Relaxed structures from a DFT study of these cases:
- an O vacancy with added H near the interface of amorphous Al2O3 on bixbyite In2O3(001)
- an O vacancy near the interface of amorphous Al2O3 on bixbyite In2O3(001)

They can include metastable forms and reference structures, such as a clean host or a free molecule. Learned potentials proposed many of the starting structures, and made any amorphous part.

A periodic cell (Al44HIn48O137, charge +3), relaxed in HSE06:
230
Lattice="10.1571 0 0 0 10.1571 0 0 0 26.5713" pbc="T T T"
O 8.78 6.292 0.044
O 6.459 4.068 0.103
O 1.755 4.265 0.068
O 3.791 9.554 0.294
In 2.661 7.882 1.009
In 7.803 2.649 1.109
In 0.024 4.862 1.137
In 0.11 9.792 1.086
In 5.246 0.569 1.22
In 2.667 2.728 1.181
In 7.568 7.731 1.186
In 5.327 5.445 1.305
O 9.274 1.209 2.075
O 1.193 6.401 2.08
O 6.258 9.085 2.132
O 4.12 4.039 2.175
O 3.972 6.812 2.326
O 1.656 9.196 2.402
O 3.613 1.331 2.518
O 8.68 4.074 2.492
O 9.034 8.633 2.494
O 6.449 1.726 2.603
O 1.319 3.617 2.612
O 6.763 6.321 2.55
In 7.772 0.112 3.335
In 2.618 5.223 3.31
In 9.951 2.643 3.683
In 4.873 2.676 3.744
In 0.454 7.723 3.65
In 5.495 7.756 3.697
In 2.64 0.151 4.004
In 7.766 5.193 4.083
O 1.329 1.695 4.828
O 6.41 3.653 4.828
O 9.088 6.773 4.806
O 3.973 8.717 4.761
O 8.723 1.249 4.853
O 3.634 4.122 4.884
O 1.701 6.341 4.86
O 6.763 9.17 4.862
O 6.3 6.418 5.244
O 1.232 9.089 5.191
O 4.083 1.32 5.257
O 9.191 4.005 5.258
In 0.139 0.471 6.215
In 2.677 2.686 6.224
In 7.76 2.668 6.228
In 5.204 4.877 6.239
In 0.143 5.555 6.226
In 2.653 7.76 6.215
In 7.741 7.754 6.213
In 5.209 9.955 6.215
O 6.33 1.337 7.188
O 1.268 4.029 7.213
O 4.086 6.42 7.207
O 9.174 9.092 7.177
O 3.639 9.18 7.549
O 1.716 1.255 7.577
O 9.112 1.696 7.629
O 6.792 4.103 7.565
O 8.725 6.338 7.563
O 1.33 6.788 7.641
O 6.403 8.728 7.628
O 4.024 3.644 7.665
In 7.754 0.134 8.389
In 2.687 5.224 8.425
In 0.506 2.667 8.745
In 4.866 7.771 8.748
In 9.941 7.757 8.748
In 5.584 2.693 8.767
In 2.687 0.15 9.099
In 7.778 5.213 9.093
O 6.816 1.26 9.935
O 4.043 1.724 9.939
O 9.144 3.638 9.86
O 6.416 6.802 9.869
O 1.325 8.733 9.875
O 8.715 9.179 9.947
O 1.738 4.104 9.991
O 3.647 6.35 9.99
O 6.395 4.036 10.334
O 9.196 6.404 10.343
O 4.093 9.137 10.323
O 1.275 1.343 10.36
In 5.24 0.516 11.288
In 2.707 2.677 11.326
In 7.842 2.657 11.253
In 0.191 4.865 11.269
In 5.273 5.593 11.285
In 7.731 7.748 11.283
In 2.671 7.791 11.265
In 0.12 9.957 11.27
O 4.152 4.058 12.224
O 6.291 9.123 12.26
O 9.245 1.315 12.402
O 1.242 6.396 12.376
O 6.495 1.771 12.634
O 8.873 4.041 12.608
O 1.658 9.137 12.633
O 6.783 6.333 12.685
O 4.015 6.932 12.728
O 9.085 8.708 12.656
O 3.669 1.319 12.838
O 1.468 3.642 12.809
In 2.775 5.299 13.431
In 7.724 0.073 13.45
In 4.987 2.772 13.769
In 0.347 7.682 13.811
In 10.128 2.666 13.902
In 5.454 7.874 13.89
In 2.574 0.012 14.147
In 7.974 5.2 14.052
O 6.714 3.7 14.943
O 4.117 4.512 14.896
O 8.894 6.832 14.945
O 6.997 8.9 14.921
O 1.288 1.383 15.139
O 4.142 9.296 15.147
O 8.754 1.11 15.163
O 5.827 1.382 15.221
O 2.086 6.283 15.28
O 9.359 4.007 15.372
O 1.063 8.863 15.406
O 6.154 6.422 15.492
Al 7.354 2.139 15.668
Al 7.533 7.547 15.85
Al 0.012 0.176 16.026
Al 5.85 4.774 16.125
Al 4.848 0.352 16.245
Al 3.082 4.987 16.314
O 1.667 3.885 16.451
Al 0.065 4.721 16.734
Al 1.666 7.39 16.682
Al 1.959 2.123 16.923
O 3.668 1.54 16.974
O 4.58 4.189 17.233
O 7.321 4.853 17.305
O 0.161 6.48 17.302
O 9.501 9.154 17.263
O 7.347 2.155 17.412
O 0.646 1.062 17.5
O 5.943 9.899 17.498
O 2.929 6.241 17.614
O 7.474 7.544 17.659
O 1.94 8.646 17.977
O 9.721 3.864 18.313
Al 9.245 7.635 18.282
Al 7.949 3.496 18.421
Al 4.095 2.985 18.457
Al 0.597 9.767 18.503
Al 6.762 0.943 18.601
O 2.305 2.848 18.648
Al 7.164 5.985 18.658
Al 5.999 8.583 18.799
Al 3.071 5.843 19.312
O 5.304 1.912 19.413
Al 0.954 3.652 19.442
O 5.819 6.836 19.477
Al 2.89 8.832 19.456
O 4.512 9.452 19.488
O 8.627 6.458 19.608
O 7.173 9.651 19.632
O 7.952 1.997 19.747
O 6.873 4.325 19.66
O 9.767 8.777 19.672
O 4.083 4.402 19.753
O 1.818 0.059 19.86
O 1.528 5.242 20.012
O 2.963 7.33 20.305
H 1.537 0.316 20.743
Al 8.47 9.288 20.748
Al 4.438 0.697 20.75
Al 6.522 2.649 20.834
Al 5.789 5.384 20.82
O 0.439 2.735 20.904
Al 9.019 2.041 21.209
Al 8.566 6.419 21.398
O 3.291 2.117 21.482
Al 3.823 3.951 21.525
O 5.889 1.094 21.712
Al 1.604 5.878 21.739
O 4.321 5.856 21.719
O 9.157 0.378 21.811
O 5.533 3.745 21.808
O 3.73 9.426 21.812
O 7.166 5.6 21.935
O 7.935 8.071 21.879
O 7.883 2.973 22.064
Al 3.861 7.546 22.084
O 10.022 5.717 22.167
Al 1.621 2.612 22.317
O 2.291 4.303 22.328
O 1.387 0.849 22.756
O 2.264 7.187 22.81
Al 2.953 0.093 23.113
Al 6.984 4.134 23.171
Al 10.077 0.001 23.356
Al 6.899 8.131 23.399
Al 5.802 1.115 23.482
O 5.159 7.649 23.461
Al 10.022 4.813 23.764
O 0.655 3.172 23.856
O 0.041 8.511 23.927
O 6.883 9.884 23.986
O 4.132 0.965 24.057
O 6.221 2.662 24.169
O 8.412 4.586 24.286
O 6.094 5.227 24.287
O 7.912 7.251 24.508
Al 1.706 7.801 24.51
O 2.474 9.405 24.533
O 9.372 0.953 24.695
O 0.883 5.946 24.683
Al 4.853 6.372 24.838
O 3.986 4.613 25.177
Al 7.868 0.246 25.392
Al 0.269 2.281 25.398
Al 2.384 5.257 25.417
Al 7.437 5.675 25.406
Al 9.416 7.702 25.433
Al 5.255 3.359 25.492
O 3.141 6.906 25.489
Al 3.208 0.548 25.662
O 1.594 1.341 26.228
O 5.97 6.712 26.303
O 0.873 8.141 26.302
O 8.575 9.076 26.332
O 4.231 2.068 26.373
O 6.915 1.105 26.519
O 9.468 3.179 26.522

A periodic cell (Al44HIn48O137, charge +3), relaxed in HSE06:
230
Lattice="10.1571 0 0 0 10.1571 0 0 0 26.5713" pbc="T T T"
O 6.511 4.127 0.092
O 1.789 4.37 0.08
O 8.819 6.305 0.079
O 3.8 9.618 0.231
In 2.708 7.945 1.007
In 7.825 2.677 1.109
In 2.698 2.776 1.134
In 0.128 9.811 1.103
In 5.258 0.614 1.182
In 0.047 4.894 1.155
In 7.592 7.762 1.181
In 5.36 5.471 1.328
O 9.296 1.233 2.076
O 1.208 6.445 2.091
O 6.264 9.118 2.117
O 4.141 4.074 2.18
O 3.994 6.849 2.323
O 1.682 9.226 2.411
O 3.627 1.362 2.498
O 8.695 4.092 2.507
O 9.047 8.661 2.51
O 6.461 1.756 2.592
O 1.342 3.636 2.602
O 6.791 6.356 2.564
In 7.773 0.137 3.325
In 2.629 5.248 3.302
In 4.877 2.691 3.733
In 9.97 2.663 3.677
In 0.466 7.742 3.657
In 5.51 7.784 3.691
In 2.657 0.177 3.995
In 7.775 5.206 4.09
O 8.731 1.262 4.849
O 1.335 1.707 4.829
O 6.414 3.664 4.829
O 9.098 6.785 4.814
O 3.982 8.73 4.765
O 3.637 4.133 4.884
O 1.711 6.348 4.867
O 6.772 9.187 4.861
O 6.302 6.429 5.248
O 1.244 9.103 5.194
O 4.09 1.333 5.254
O 9.197 4.012 5.266
In 0.14 0.475 6.207
In 2.679 2.694 6.219
In 7.762 2.672 6.221
In 5.205 4.884 6.236
In 0.148 5.561 6.226
In 2.657 7.767 6.213
In 7.743 7.76 6.21
In 5.21 9.959 6.212
O 6.331 1.337 7.186
O 1.267 4.029 7.219
O 4.083 6.419 7.214
O 9.177 9.094 7.177
O 1.716 1.256 7.577
O 9.109 1.694 7.628
O 6.787 4.097 7.567
O 8.721 6.336 7.567
O 1.331 6.789 7.645
O 6.401 8.726 7.63
O 3.64 9.18 7.554
O 4.021 3.643 7.667
In 7.754 0.129 8.383
In 2.68 5.219 8.425
In 0.502 2.66 8.742
In 9.932 7.748 8.745
In 4.862 7.765 8.746
In 5.575 2.683 8.76
In 2.675 0.14 9.098
In 7.77 5.201 9.089
O 6.804 1.243 9.932
O 4.034 1.712 9.944
O 9.134 3.623 9.86
O 6.401 6.783 9.869
O 1.314 8.718 9.88
O 8.702 9.164 9.948
O 1.73 4.091 9.999
O 3.638 6.333 9.996
O 6.381 4.018 10.336
O 9.184 6.388 10.347
O 4.076 9.118 10.327
O 1.263 1.326 10.362
In 7.828 2.635 11.246
In 5.229 0.494 11.278
In 2.691 2.657 11.329
In 0.174 4.844 11.269
In 5.252 5.567 11.282
In 7.715 7.725 11.276
In 2.653 7.767 11.266
In 0.107 9.936 11.267
O 4.136 4.036 12.25
O 6.27 9.093 12.254
O 9.228 1.287 12.395
O 1.225 6.366 12.382
O 6.482 1.742 12.633
O 8.856 4.014 12.607
O 1.633 9.105 12.642
O 6.755 6.307 12.686
O 3.983 6.9 12.739
O 9.064 8.681 12.656
O 3.647 1.288 12.842
O 1.456 3.611 12.824
In 7.702 0.038 13.44
In 2.754 5.27 13.453
In 4.965 2.732 13.765
In 0.317 7.643 13.805
In 10.11 2.624 13.894
In 5.431 7.836 13.881
In 7.935 5.156 14.049
In 2.558 10.133 14.149
O 6.671 3.664 14.938
O 4.102 4.484 14.947
O 8.855 6.791 14.936
O 6.965 8.862 14.916
O 8.723 1.067 15.146
O 1.256 1.325 15.143
O 4.119 9.244 15.147
O 5.799 1.341 15.216
O 2.018 6.203 15.299
O 9.317 3.945 15.367
O 1.032 8.8 15.42
O 6.118 6.377 15.505
Al 7.33 2.107 15.641
Al 7.498 7.506 15.835
Al 10.131 0.121 16.012
Al 5.776 4.72 16.128
Al 4.827 0.303 16.237
Al 3.035 4.928 16.346
O 1.63 3.818 16.493
Al 0.017 4.655 16.733
Al 1.585 7.33 16.687
Al 1.93 2.047 16.946
O 3.63 1.449 16.977
O 9.401 9.108 17.222
O 4.531 4.112 17.294
O 7.28 4.789 17.298
O 0.075 6.42 17.288
O 7.313 2.104 17.385
O 0.586 1.005 17.497
O 5.957 9.845 17.482
O 2.898 6.212 17.616
O 7.381 7.507 17.665
O 1.756 8.547 18.035
O 9.667 3.777 18.287
Al 9.173 7.594 18.266
Al 7.914 3.422 18.404
Al 4.044 2.91 18.542
Al 0.47 9.739 18.524
Al 6.735 0.907 18.559
O 2.263 2.738 18.686
Al 7.131 5.881 18.666
Al 5.947 8.407 18.657
Al 2.961 5.745 19.302
O 4.405 9.113 19.326
O 5.274 1.75 19.43
Al 0.894 3.586 19.427
O 5.775 6.709 19.443
Al 2.725 8.711 19.507
O 8.58 6.418 19.587
O 9.497 8.838 19.632
O 7.921 1.879 19.729
O 6.822 4.212 19.651
O 3.996 4.345 19.847
O 6.8 9.621 19.815
O 1.403 5.178 19.916
O 1.675 10.098 19.91
O 2.651 7.199 20.364
Al 5.024 0.128 20.586
H 1.476 0.348 20.763
Al 6.476 2.646 20.846
Al 5.739 5.364 20.834
Al 8.297 9.332 20.806
O 0.372 2.757 20.915
Al 8.983 2.013 21.209
Al 8.53 6.447 21.382
Al 1.605 6.088 21.61
O 5.97 1.075 21.75
Al 3.758 3.992 21.69
O 9.069 0.369 21.844
O 5.493 3.757 21.827
O 4.352 5.964 21.753
O 3.89 9.442 21.766
O 7.162 5.57 21.898
O 7.838 8.065 21.895
O 3.188 2.26 21.951
O 7.861 2.987 22.024
O 10.029 5.893 22.142
O 2.178 4.514 22.295
Al 3.918 7.606 22.288
Al 1.514 2.762 22.377
O 1.3 0.93 22.661
Al 3.051 0.481 22.894
O 2.287 7.283 22.867
Al 7.02 4.161 23.168
Al 10.104 0.043 23.358
Al 5.907 1.149 23.525
Al 6.945 8.152 23.488
O 5.21 7.69 23.58
Al 10.057 4.959 23.729
O 0.654 3.299 23.894
O 0.049 8.566 23.937
O 6.967 9.901 24.02
O 4.27 0.989 24.074
O 6.303 2.712 24.179
O 8.454 4.635 24.248
O 6.114 5.232 24.318
O 2.497 9.612 24.329
O 7.969 7.238 24.538
Al 1.765 8.006 24.486
O 9.416 1.006 24.709
O 0.821 6.086 24.751
Al 4.881 6.399 24.898
O 3.975 4.702 25.162
Al 7.95 0.255 25.424
Al 0.291 2.351 25.4
Al 2.366 5.381 25.416
Al 7.481 5.664 25.436
Al 9.514 7.665 25.431
Al 5.289 3.451 25.455
O 3.163 7.01 25.489
Al 3.245 0.603 25.568
O 1.661 1.448 26.178
O 6.003 6.742 26.333
O 0.957 8.267 26.291
O 8.638 9.064 26.338
O 4.29 2.156 26.355
O 6.973 1.113 26.53
O 9.492 3.223 26.542

A periodic cell (Al44HIn48O137, charge +2, net moment 1 μB), relaxed in HSE06:
230
Lattice="10.1571 0 0 0 10.1571 0 0 0 26.5713" pbc="T T T"
O 8.808 6.331 0.037
O 6.44 4.043 0.138
O 1.781 4.298 0.076
O 3.797 9.59 0.319
In 2.681 7.906 1.021
In 7.815 2.669 1.118
In 0.04 4.89 1.134
In 0.134 9.84 1.075
In 5.256 0.599 1.23
In 2.672 2.753 1.19
In 7.583 7.765 1.177
In 5.359 5.452 1.323
O 9.285 1.24 2.084
O 1.208 6.426 2.086
O 6.269 9.108 2.134
O 4.126 4.063 2.191
O 3.996 6.83 2.335
O 1.666 9.223 2.411
O 3.62 1.359 2.531
O 8.692 4.104 2.496
O 9.048 8.666 2.484
O 6.458 1.745 2.618
O 1.326 3.644 2.619
O 6.788 6.352 2.556
In 7.785 0.133 3.338
In 2.63 5.249 3.317
In 0.462 7.752 3.648
In 9.958 2.671 3.69
In 5.508 7.78 3.699
In 4.878 2.697 3.756
In 2.646 0.175 4.012
In 7.777 5.22 4.09
O 1.333 1.72 4.835
O 6.416 3.679 4.829
O 9.097 6.803 4.806
O 3.982 8.739 4.763
O 8.73 1.274 4.858
O 3.638 4.143 4.894
O 1.707 6.366 4.862
O 6.773 9.192 4.864
O 6.308 6.44 5.248
O 1.238 9.114 5.196
O 4.085 1.342 5.268
O 9.196 4.03 5.264
In 0.143 0.495 6.224
In 2.678 2.708 6.236
In 7.763 2.691 6.234
In 5.208 4.899 6.248
In 0.148 5.583 6.233
In 2.659 7.782 6.22
In 7.748 7.777 6.221
In 5.214 9.974 6.221
O 6.333 1.358 7.185
O 1.267 4.051 7.22
O 4.084 6.439 7.204
O 9.179 9.116 7.178
O 1.715 1.277 7.585
O 9.115 1.721 7.634
O 6.792 4.122 7.564
O 8.729 6.359 7.562
O 1.332 6.813 7.644
O 6.404 8.749 7.628
O 3.639 9.201 7.551
O 4.024 3.663 7.673
In 7.757 0.156 8.4
In 2.682 5.242 8.44
In 0.503 2.69 8.764
In 5.576 2.704 8.776
In 4.866 7.786 8.754
In 9.947 7.78 8.763
In 2.682 0.165 9.11
In 7.775 5.235 9.096
O 6.804 1.28 9.93
O 4.03 1.734 9.949
O 9.132 3.66 9.867
O 6.418 6.814 9.854
O 1.333 8.75 9.895
O 8.726 9.198 9.94
O 1.726 4.116 10.001
O 3.645 6.372 9.978
O 6.378 4.054 10.32
O 9.199 6.422 10.34
O 4.091 9.15 10.319
O 1.267 1.357 10.364
In 5.226 0.522 11.302
In 7.816 2.691 11.264
In 0.17 4.878 11.297
In 5.261 5.599 11.283
In 2.688 7.816 11.294
In 7.736 7.767 11.281
In 0.128 9.976 11.297
In 2.69 2.677 11.353
O 4.141 4.046 12.226
O 6.299 9.12 12.224
O 9.207 1.344 12.372
O 1.262 6.414 12.352
O 6.456 1.789 12.616
O 8.821 4.084 12.63
O 6.792 6.334 12.65
O 9.101 8.74 12.648
O 4.038 6.892 12.7
O 1.681 9.168 12.677
O 1.431 3.654 12.813
O 3.639 1.322 12.869
In 7.69 0.095 13.424
In 2.773 5.298 13.419
In 4.963 2.758 13.802
In 0.391 7.707 13.793
In 10.053 2.686 13.897
In 5.524 7.769 13.906
In 7.934 5.259 14.125
In 2.599 0.032 14.259
O 4.13 4.523 14.896
O 8.966 6.88 14.882
O 6.984 8.927 14.883
O 6.695 3.651 14.975
O 4.187 9.09 15.024
O 8.697 1.116 15.145
O 1.119 1.35 15.095
O 5.813 1.303 15.179
O 2.082 6.241 15.277
O 9.349 4.054 15.366
O 6.323 6.377 15.46
O 1.134 8.838 15.456
Al 7.294 2.085 15.679
Al 7.817 7.814 15.914
Al 10.074 0.069 15.992
Al 4.857 0.167 16.11
Al 5.889 4.775 16.15
Al 3.07 4.947 16.288
O 1.655 3.839 16.436
O 3.438 1.193 16.46
Al 0.057 4.705 16.738
Al 1.676 7.382 16.662
Al 1.928 2.029 16.77
O 9.112 8.919 16.793
O 4.569 4.111 17.229
O 7.332 4.799 17.342
O 0.171 6.468 17.301
O 7.297 2.097 17.422
O 0.636 0.89 17.467
O 5.857 9.837 17.49
O 2.956 6.218 17.586
O 7.41 7.494 17.704
O 1.936 8.579 18.034
Al 9.265 7.705 18.209
O 9.707 3.769 18.286
Al 7.915 3.431 18.436
Al 6.647 0.895 18.585
O 2.337 2.726 18.556
Al 4.088 3.12 18.605
Al 7.226 5.948 18.687
Al 6.081 8.477 18.778
Al 1.008 9.951 18.792
H 9.925 1.291 19.119
Al 2.948 5.795 19.267
O 5.177 1.87 19.352
Al 0.957 3.538 19.398
O 5.883 6.758 19.532
Al 3.003 8.679 19.476
O 9.835 8.938 19.484
O 8.693 6.54 19.607
O 4.641 9.183 19.589
O 7.228 9.632 19.556
O 6.883 4.307 19.687
O 7.855 1.981 19.768
O 4.026 4.458 19.805
O 2.348 0.114 19.894
O 1.458 5.134 19.928
O 2.724 7.195 20.363
Al 4.159 0.633 20.667
Al 8.531 9.319 20.666
Al 6.454 2.6 20.872
O 0.411 2.769 20.929
Al 5.842 5.426 20.855
Al 9 2.032 21.184
Al 8.608 6.463 21.39
O 3.245 2.236 21.534
Al 3.819 4.032 21.605
Al 1.661 6.017 21.633
O 5.719 1.095 21.652
O 9.181 0.375 21.786
O 5.535 3.789 21.814
O 4.397 5.941 21.769
O 7.981 8.117 21.839
O 3.754 9.385 21.917
O 7.243 5.599 21.95
O 7.845 2.905 22.088
O 10.089 5.842 22.149
Al 1.618 2.677 22.326
O 2.264 4.431 22.315
Al 3.934 7.586 22.26
O 1.384 0.943 22.875
O 2.317 7.209 22.888
Al 2.921 0.123 23.136
Al 7.027 4.133 23.179
Al 10.082 0.053 23.35
Al 5.753 1.133 23.425
Al 6.956 8.186 23.383
O 5.235 7.669 23.56
Al 10.093 4.905 23.727
O 0.7 3.263 23.882
O 0.069 8.57 23.942
O 6.893 9.935 23.949
O 4.111 1.004 24.072
O 6.216 2.663 24.159
O 8.479 4.629 24.255
O 6.146 5.228 24.312
O 7.96 7.294 24.488
Al 1.729 7.832 24.535
O 2.503 9.42 24.572
O 9.359 1.014 24.682
O 0.896 6.018 24.73
Al 4.903 6.372 24.883
O 4.008 4.635 25.157
Al 7.862 0.297 25.371
Al 0.276 2.329 25.384
Al 2.407 5.288 25.42
Al 7.507 5.726 25.37
Al 9.449 7.755 25.436
Al 5.264 3.36 25.494
O 3.181 6.924 25.546
Al 3.211 0.575 25.674
O 1.581 1.366 26.248
O 6.028 6.718 26.324
O 0.886 8.19 26.328
O 8.579 9.122 26.316
O 4.227 2.092 26.387
O 6.918 1.128 26.527
O 9.477 3.212 26.529

A periodic cell (Al44HIn48O137, charge +1), relaxed in HSE06:
230
Lattice="10.1571 0 0 0 10.1571 0 0 0 26.5713" pbc="T T T"
O 8.809 6.314 0.039
O 6.467 4.052 0.121
O 1.816 4.359 0.106
O 3.805 9.605 0.308
In 2.691 7.914 0.998
In 7.827 2.671 1.109
In 0.049 4.902 1.134
In 0.132 9.829 1.064
In 5.264 0.615 1.215
In 2.691 2.77 1.168
In 7.58 7.762 1.154
In 5.36 5.454 1.3
O 9.295 1.234 2.081
O 1.205 6.435 2.098
O 6.271 9.11 2.122
O 4.142 4.072 2.192
O 3.998 6.836 2.32
O 1.673 9.226 2.406
O 3.628 1.369 2.523
O 8.698 4.104 2.498
O 6.787 6.353 2.543
O 9.046 8.662 2.479
O 6.467 1.751 2.616
O 1.339 3.643 2.618
In 7.789 0.133 3.326
In 2.633 5.254 3.307
In 0.466 7.758 3.643
In 4.883 2.701 3.749
In 9.965 2.673 3.681
In 5.51 7.783 3.684
In 2.651 0.18 3.998
In 7.779 5.223 4.081
O 1.337 1.721 4.831
O 6.42 3.683 4.826
O 9.099 6.805 4.803
O 3.986 8.741 4.755
O 8.734 1.276 4.851
O 3.641 4.146 4.891
O 1.713 6.368 4.862
O 6.776 9.194 4.855
O 6.309 6.443 5.239
O 1.242 9.118 5.192
O 4.087 1.344 5.262
O 9.199 4.033 5.26
In 0.145 0.498 6.22
In 2.68 2.711 6.232
In 7.767 2.694 6.229
In 5.211 4.902 6.244
In 0.15 5.585 6.229
In 2.662 7.785 6.216
In 7.749 7.78 6.215
In 5.216 9.975 6.215
O 6.336 1.359 7.176
O 1.269 4.053 7.214
O 4.087 6.441 7.199
O 9.18 9.118 7.172
O 3.64 9.204 7.545
O 1.717 1.28 7.58
O 9.117 1.724 7.629
O 6.795 4.125 7.559
O 8.729 6.362 7.558
O 1.332 6.816 7.64
O 6.404 8.751 7.621
O 4.026 3.666 7.667
In 7.758 0.158 8.4
In 2.682 5.245 8.44
In 0.503 2.694 8.764
In 5.577 2.705 8.775
In 4.867 7.789 8.755
In 9.947 7.781 8.764
In 2.682 0.167 9.11
In 7.774 5.238 9.097
O 6.802 1.282 9.921
O 4.028 1.736 9.939
O 9.129 3.662 9.865
O 6.419 6.817 9.851
O 1.334 8.752 9.888
O 8.726 9.197 9.934
O 1.723 4.119 9.992
O 3.645 6.376 9.972
O 6.375 4.058 10.312
O 9.199 6.421 10.336
O 4.092 9.152 10.314
O 1.266 1.358 10.357
In 5.222 0.525 11.308
In 7.813 2.694 11.269
In 0.165 4.876 11.306
In 5.259 5.6 11.288
In 2.688 7.818 11.299
In 7.735 7.768 11.29
In 0.129 9.977 11.303
In 2.689 2.68 11.354
O 4.136 4.048 12.219
O 6.3 9.123 12.224
O 1.26 6.417 12.349
O 9.198 1.346 12.358
O 6.447 1.796 12.605
O 8.81 4.089 12.634
O 6.794 6.332 12.643
O 9.105 8.74 12.644
O 4.039 6.888 12.697
O 1.687 9.172 12.666
O 3.64 1.318 12.85
O 1.417 3.66 12.798
In 7.686 0.096 13.434
In 2.764 5.298 13.43
In 4.949 2.752 13.809
In 0.393 7.706 13.801
In 10.046 2.682 13.905
In 5.523 7.756 13.924
In 7.92 5.258 14.145
In 2.598 0.036 14.265
O 4.09 4.489 14.894
O 8.958 6.885 14.876
O 6.991 8.911 14.883
O 1.121 1.353 15.05
O 6.675 3.64 14.969
O 4.191 9.088 15.015
O 8.697 1.115 15.135
O 5.824 1.276 15.147
O 2.084 6.255 15.283
O 9.337 4.051 15.37
O 6.291 6.348 15.443
O 1.139 8.837 15.438
Al 7.29 2.076 15.669
Al 7.852 7.842 15.936
Al 10.107 0.066 16.017
Al 4.858 0.167 16.105
Al 5.883 4.757 16.164
Al 3.051 4.95 16.299
O 3.439 1.207 16.412
O 1.642 3.835 16.443
Al 1.656 7.4 16.688
Al 1.916 2.013 16.783
Al 0.04 4.683 16.761
O 9.125 8.915 16.798
O 4.552 4.114 17.236
O 7.329 4.792 17.325
O 0.16 6.448 17.291
O 0.658 0.889 17.433
O 7.256 2.103 17.402
O 5.855 9.836 17.482
O 2.955 6.236 17.593
O 7.412 7.491 17.7
O 1.819 8.604 18.053
Al 9.297 7.691 18.234
O 9.691 3.762 18.308
Al 7.892 3.418 18.438
Al 6.634 0.898 18.589
O 2.323 2.733 18.572
Al 4.071 3.121 18.622
Al 7.223 5.943 18.675
Al 6.062 8.472 18.78
Al 0.845 10.147 18.951
O 5.124 1.838 19.343
Al 2.968 5.812 19.277
Al 0.941 3.541 19.436
Al 2.921 8.706 19.421
O 5.884 6.756 19.533
O 9.813 8.86 19.537
O 8.694 6.49 19.592
O 4.59 9.155 19.551
O 7.199 9.624 19.569
H 10.013 1.13 19.71
O 7.772 1.978 19.73
O 6.868 4.325 19.665
O 4.028 4.459 19.818
O 2.354 0.141 19.916
O 1.471 5.157 19.925
O 2.751 7.219 20.376
Al 4.141 0.606 20.632
Al 8.514 9.314 20.677
Al 5.859 5.406 20.847
Al 6.476 2.557 20.898
Al 9.08 1.952 21.043
O 0.401 2.931 21.034
Al 8.61 6.447 21.369
O 5.705 1.067 21.645
O 3.235 2.258 21.584
Al 3.831 4.04 21.627
Al 1.661 6.03 21.622
O 5.554 3.766 21.814
O 4.422 5.931 21.773
O 7.956 8.086 21.828
O 9.113 0.344 21.855
O 3.765 9.397 21.928
O 7.9 2.849 22.031
O 7.263 5.565 21.951
O 10.095 5.866 22.153
Al 3.929 7.59 22.209
O 2.284 4.476 22.348
Al 1.615 2.723 22.357
O 1.362 0.972 22.885
O 2.323 7.22 22.883
Al 2.916 0.166 23.114
Al 7.079 4.08 23.14
Al 10.067 0.066 23.354
Al 5.761 1.102 23.411
Al 6.964 8.16 23.373
O 5.244 7.644 23.537
Al 10.105 4.915 23.713
O 0.753 3.303 23.943
O 0.07 8.58 23.949
O 6.89 9.905 23.962
O 4.12 1.016 24.072
O 6.261 2.622 24.146
O 8.499 4.598 24.248
O 6.152 5.155 24.314
O 7.966 7.256 24.48
Al 1.74 7.858 24.512
O 2.5 9.451 24.558
O 9.369 1.016 24.716
O 0.87 6.051 24.739
Al 4.908 6.351 24.838
O 3.995 4.639 25.118
Al 7.867 0.283 25.367
Al 0.287 2.333 25.392
Al 5.299 3.396 25.435
Al 2.396 5.303 25.39
Al 7.513 5.686 25.363
Al 9.465 7.723 25.418
O 3.182 6.934 25.526
Al 3.225 0.592 25.657
O 1.608 1.393 26.253
O 6.023 6.703 26.296
O 0.894 8.202 26.335
O 8.581 9.095 26.303
O 4.259 2.119 26.375
O 6.947 1.113 26.544
O 9.504 3.218 26.549
